Relaxed surfaces of LaPd3S4 (Pm-3n)

Miller indices refer to the conventional cell with roughly a = 6.8 Å. A slab's termination, or an adsorbate's site, needn't be the most stable one. Unless it was free, the lattice is the bulk crystal's, which may come from another functional.

A (211) slab (8 La, 24 Pd and 32 S atoms), relaxed in r2SCAN:
64
Lattice="9.5699 0 0 0 11.7206 0 0 0 26.6903" pbc="T T F"
S 2.536 2.951 8.004
S 7.034 8.811 8.004
Pd 3.756 4.698 8.899
Pd 5.814 10.558 8.899
S 4.771 0.94 9.044
S 4.799 6.801 9.044
S 0.015 0.941 9.182
S 9.555 6.802 9.182
Pd 2.443 0.977 9.28
La 0.186 3.844 9.313
Pd 7.127 6.838 9.28
La 9.384 9.704 9.313
Pd 5.758 2.873 9.941
Pd 3.811 8.733 9.941
S 7.165 4.737 10.423
S 2.405 10.597 10.423
S 2.383 4.89 10.745
S 7.187 10.75 10.745
Pd 8.419 0.972 11.296
Pd 1.151 6.832 11.296
La 4.694 0.04 11.881
La 4.876 5.9 11.881
S 0.018 2.907 11.986
S 9.552 8.767 11.986
Pd 2.396 2.931 12.088
S 4.767 2.939 12.099
S 4.803 8.799 12.099
Pd 7.173 8.792 12.088
Pd 8.389 4.853 12.555
Pd 1.181 10.714 12.555
S 7.138 1.021 13.326
S 2.432 6.882 13.326
S 2.353 0.932 13.364
S 7.217 6.792 13.364
Pd 5.966 2.96 14.135
Pd 3.604 8.821 14.135
S 0.018 4.875 14.591
Pd 2.389 4.883 14.602
Pd 7.181 10.743 14.602
S 9.552 10.735 14.591
S 4.767 4.907 14.704
S 4.803 10.767 14.704
La 9.479 1.914 14.809
La 0.091 7.774 14.809
Pd 3.634 0.982 15.394
Pd 5.935 6.842 15.394
S 2.402 2.924 15.946
S 7.168 8.784 15.946
S 7.19 3.077 16.267
S 2.38 8.937 16.267
Pd 8.596 4.941 16.75
Pd 0.973 10.801 16.75
Pd 7.228 0.976 17.411
La 4.599 3.97 17.377
Pd 2.342 6.837 17.411
La 4.971 9.83 17.377
S 4.8 1.012 17.508
S 4.77 6.872 17.508
S 9.556 1.013 17.646
S 0.014 6.873 17.646
Pd 1.029 3.116 17.791
Pd 8.541 8.976 17.791
S 2.249 4.863 18.686
S 7.321 10.723 18.686

A (211) slab (8 La, 24 Pd and 32 S atoms), relaxed in r2SCAN with the first 22 atoms held:
64
Lattice="9.5699 0 0 0 11.7206 0 0 0 25.9997" pbc="T T F"
Pd 8.374 4.884 11.273
Pd 1.196 10.744 11.273
S 2.392 0.977 11.964
S 7.177 0.977 11.964
S 2.392 6.837 11.964
S 7.177 6.837 11.964
Pd 5.981 2.93 12.655
Pd 3.589 8.79 12.655
La 0 1.953 13.345
S 0 4.884 13.345
Pd 2.392 4.884 13.345
S 4.785 4.884 13.345
La 0 7.814 13.345
S 0 10.744 13.345
S 4.785 10.744 13.345
Pd 7.177 10.744 13.345
Pd 3.589 0.977 14.036
Pd 5.981 6.837 14.036
S 2.392 2.93 14.726
S 7.177 2.93 14.726
S 2.392 8.79 14.726
S 7.177 8.79 14.726
S 9.458 1.096 7.745
S 0.112 6.956 7.745
S 4.487 1.31 7.829
S 5.083 7.17 7.829
La 0.049 4.001 8.036
La 9.521 9.861 8.036
Pd 2.213 1.155 8.198
Pd 7.357 7.015 8.198
Pd 5.831 2.939 8.722
Pd 3.739 8.799 8.722
S 7.196 4.785 9.194
S 2.392 4.867 9.169
S 2.374 10.645 9.194
S 7.178 10.727 9.169
Pd 8.327 0.978 9.862
Pd 1.243 6.838 9.862
La 4.774 0.089 10.419
La 4.796 5.949 10.419
Pd 2.329 2.941 10.596
S 9.523 2.928 10.594
S 0.047 8.789 10.594
Pd 7.241 8.802 10.596
S 4.693 2.992 10.701
S 4.877 8.852 10.701
Pd 8.471 4.772 15.425
Pd 1.099 10.633 15.425
Pd 7.225 0.933 16.043
Pd 2.345 6.793 16.043
S 4.776 1.119 16.141
La 4.817 4.089 16.133
S 4.794 6.98 16.141
La 4.752 9.949 16.133
S 0.034 1.06 16.231
S 9.536 6.92 16.231
Pd 0.964 3.249 16.516
Pd 8.606 9.11 16.516
Pd 2.446 0.974 16.724
Pd 7.124 6.835 16.724
S 2.308 4.899 17.381
S 7.261 10.759 17.381
S 7.349 4.656 17.469
S 2.221 10.516 17.469

A (110) slab (6 La, 18 Pd and 24 S atoms), relaxed in r2SCAN with the first 18 atoms held:
48
Lattice="6.7669 0 0 0 9.5699 0 0 0 29.9948" pbc="T T F"
Pd 0 5.981 12.605
Pd 3.383 8.374 12.605
La 0 0 13.801
S 1.692 2.392 13.801
S 5.075 2.392 13.801
La 3.383 4.785 13.801
S 1.692 7.177 13.801
S 5.075 7.177 13.801
Pd 3.383 1.196 14.997
Pd 0 3.589 14.997
S 1.692 0 16.194
S 5.075 0 16.194
S 1.692 4.785 16.194
S 5.075 4.785 16.194
Pd 1.692 7.177 16.194
Pd 5.075 7.177 16.194
Pd 0 1.196 17.39
Pd 3.383 3.589 17.39
S 1.608 2.418 8.948
S 5.159 2.418 8.948
S 1.67 7.301 8.882
S 5.097 7.301 8.882
La 0 4.851 9.144
La 3.383 0.101 9.202
Pd 3.383 3.681 9.78
Pd 0 8.333 10.206
Pd 3.383 6.348 10.267
S 1.741 4.819 11.329
S 5.026 4.819 11.329
Pd 1.511 2.361 11.403
Pd 5.256 2.361 11.403
S 1.665 9.545 11.412
S 5.102 9.545 11.412
S 1.692 2.381 18.506
S 5.075 2.381 18.506
La 0 4.768 18.626
S 1.688 7.152 18.597
S 5.079 7.152 18.597
La 3.383 9.528 18.763
Pd 3.383 5.859 19.754
Pd 0 8.513 19.787
Pd 1.475 2.436 20.782
Pd 5.292 2.436 20.782
S 1.571 0.137 20.992
S 5.196 0.137 20.992
S 1.819 4.726 21.125
S 4.948 4.726 21.125
Pd 0 6.1 21.367

A (111) slab (12 La, 36 Pd and 48 S atoms), relaxed in r2SCAN:
96
Lattice="9.5699 0 0 0 16.5755 0 0 0 27.3606" pbc="T T F"
La 9.568 16.57 8.13
S 9.44 2.703 8.717
S 4.76 2.759 8.663
S 0.021 11.051 8.743
S 7.274 15.125 8.728
S 2.4 15.301 8.717
S 2.483 6.78 8.897
S 7.249 7.062 8.915
S 4.648 11.046 8.912
Pd 3.513 0.809 9.065
Pd 7.073 2.643 9.061
Pd 3.699 4.827 9.132
Pd 8.515 13.111 9.095
Pd 8.344 9.081 9.163
Pd 2.347 10.955 9.165
La 9.554 5.55 9.753
La 4.81 13.783 9.788
Pd 1.187 2.039 10.679
Pd 2.456 8.249 10.736
S 4.786 8.285 10.744
Pd 1.175 14.527 10.692
Pd 7.194 16.572 10.706
S -0.001 0.003 10.814
S 2.336 4.117 10.815
S 7.18 4.207 10.821
Pd 5.995 6.28 10.755
Pd 5.906 10.345 10.777
S 7.106 12.404 10.848
S 2.411 12.505 10.837
S 4.825 16.528 10.809
S 0.062 8.257 10.856
La 4.792 2.753 11.648
La 9.565 11.066 11.697
S 2.387 1.367 12.66
S 7.181 1.372 12.676
Pd 8.34 3.478 12.743
Pd 2.366 5.519 12.726
S 4.757 5.518 12.678
S 9.552 5.521 12.689
Pd 8.37 7.578 12.741
S 2.409 9.696 12.682
S 7.19 9.655 12.701
Pd 3.602 11.767 12.749
S 4.799 13.816 12.72
S 9.568 13.83 12.682
Pd 3.641 15.894 12.749
Pd 7.168 13.778 12.766
La 0 0 13.68
La 4.785 8.288 13.68
Pd 5.929 0.681 14.611
Pd 2.402 2.797 14.595
S 4.771 2.759 14.641
Pd 5.968 4.809 14.612
Pd 1.2 8.998 14.62
Pd 7.204 11.057 14.635
Pd 1.23 13.097 14.617
S 0.002 2.745 14.679
S 2.38 6.92 14.66
S 7.161 6.88 14.679
S 0.018 11.054 14.671
S 4.812 11.057 14.683
S 2.389 15.204 14.685
S 7.183 15.208 14.7
La 0.005 5.51 15.664
La 4.778 13.823 15.713
S 7.159 4.071 16.524
S 2.464 4.172 16.512
S 9.507 8.319 16.505
S 2.39 12.368 16.54
S 7.234 12.459 16.545
S 0.001 16.572 16.547
S 4.745 0.048 16.551
Pd 3.664 6.23 16.584
S 4.784 8.291 16.616
Pd 7.113 8.326 16.625
Pd 3.575 10.296 16.605
Pd 2.376 0.003 16.654
Pd 8.395 2.049 16.668
Pd 8.383 14.537 16.682
La 4.76 2.792 17.572
La 0.016 11.026 17.607
Pd 7.223 5.621 18.195
Pd 1.226 7.494 18.197
Pd 5.871 11.749 18.229
Pd 1.055 3.464 18.266
Pd 2.497 13.933 18.299
Pd 6.056 15.766 18.296
S 4.922 5.53 18.448
S 2.32 9.514 18.446
S 7.087 9.796 18.464
S 7.17 1.275 18.644
S 2.296 1.451 18.633
S 9.549 5.524 18.618
S 0.129 13.872 18.644
S 4.81 13.817 18.698
La 0.002 0.005 19.231

A (221) slab (10 La, 30 Pd and 40 S atoms), relaxed in r2SCAN with the first 27 atoms held:
80
Lattice="9.5699 0 0 4.7849 14.3548 0 0 0 26.9182" pbc="T T F"
Pd 10.766 4.386 11.767
La 9.57 7.975 11.767
Pd 8.374 11.564 11.767
S 4.785 2.392 12.331
Pd 7.177 2.392 12.331
S 9.57 2.392 12.331
S 7.177 9.57 12.331
S 11.962 9.57 12.331
Pd 1.196 0.399 12.895
Pd 3.589 7.576 12.895
La 4.785 11.165 12.895
S 4.785 5.582 13.459
Pd 7.177 5.582 13.459
S 9.57 5.582 13.459
S 7.177 12.76 13.459
S 11.962 12.76 13.459
La 4.785 0 14.023
Pd 3.589 3.589 14.023
Pd 10.766 10.766 14.023
S 2.392 1.595 14.587
S 7.177 1.595 14.587
S 4.785 8.772 14.587
Pd 7.177 8.772 14.587
S 9.57 8.772 14.587
La 9.57 3.19 15.151
Pd 10.766 6.779 15.151
Pd 13.159 13.956 15.151
S 4.631 3.603 7.842
S 9.641 4.02 7.938
S 7.271 11.073 7.994
Pd 2.368 3.844 8.124
La 9.423 12.836 8.545
Pd 5.788 1.843 8.762
Pd 8.352 9.189 8.776
S 2.375 0.007 8.913
S 9.596 7.203 8.874
S 11.939 14.248 8.903
S 4.66 7.342 8.989
Pd 11.934 7.336 9.227
La 9.503 1.631 9.499
Pd 8.501 5.22 9.609
Pd 6.114 12.306 9.624
S 4.799 10.406 10.021
S 7.22 3.238 10.129
S 9.702 10.448 10.114
S 2.391 3.09 10.224
Pd 12.034 10.419 10.172
La 4.811 4.841 10.427
Pd 3.635 1.148 10.638
Pd 5.931 8.438 10.61
S 7.16 6.422 11.204
S 9.596 13.522 11.229
Pd 11.985 13.47 11.162
S 4.799 13.561 11.188
S 2.4 6.361 11.276
S 7.112 4.716 15.644
S 2.395 4.806 15.624
S 4.812 11.922 15.74
S 9.621 12.006 15.72
Pd 7.26 12.244 15.783
Pd 3.418 9.956 16.204
Pd 5.92 2.741 16.284
La 4.773 6.322 16.275
Pd 2.476 0.689 16.745
S 9.708 0.725 16.787
S 4.811 0.767 16.913
S 7.26 7.855 16.9
S 11.875 7.957 16.919
Pd 6.116 9.968 16.952
Pd 8.529 5.865 17.095
La 9.5 9.69 17.267
Pd 10.914 13.231 17.313
Pd 2.367 3.795 17.665
S 4.666 3.92 17.887
S 9.619 4 18.032
S 11.922 11.139 18.007
S 7.332 11.627 18.124
Pd 8.395 1.99 18.172
La 4.646 12.741 18.363
S 7.284 0.112 18.96
